Relaxed structures: BiTeI on GaSe

In the stack, the two sheets are strained by up to about 3% to share a cell.

The stack (Bi3Ga8I3Se8Te3), relaxed in r2SCAN+rVV10:
25
Lattice="7.5232 0 0 -3.7616 6.5153 0 0 0 26.2118" pbc="T T F"
Se 0 2.172 7.003
Se 3.762 2.172 7.002
Se -1.881 5.429 7.003
Se 1.88 5.43 7.003
Ga 0 0 8.16
Ga 3.761 0 8.161
Ga -1.881 3.257 8.161
Ga 1.881 3.258 8.161
Ga 3.761 0.001 10.598
Ga 1.883 3.258 10.597
Ga 5.641 3.257 10.597
Ga -3.761 6.514 10.596
Se 0.006 2.171 11.749
Se 3.763 2.172 11.764
Se -1.883 5.426 11.759
Se 1.877 5.433 11.755
I 2.821 0.174 15.416
I -0.952 2.343 15.424
I 2.823 4.508 15.418
Bi 0.309 0.17 17.505
Bi 4.073 2.342 17.498
Bi 0.309 4.513 17.505
Te 5.327 0.168 19.219
Te 1.562 2.342 19.219
Te -2.197 4.515 19.219
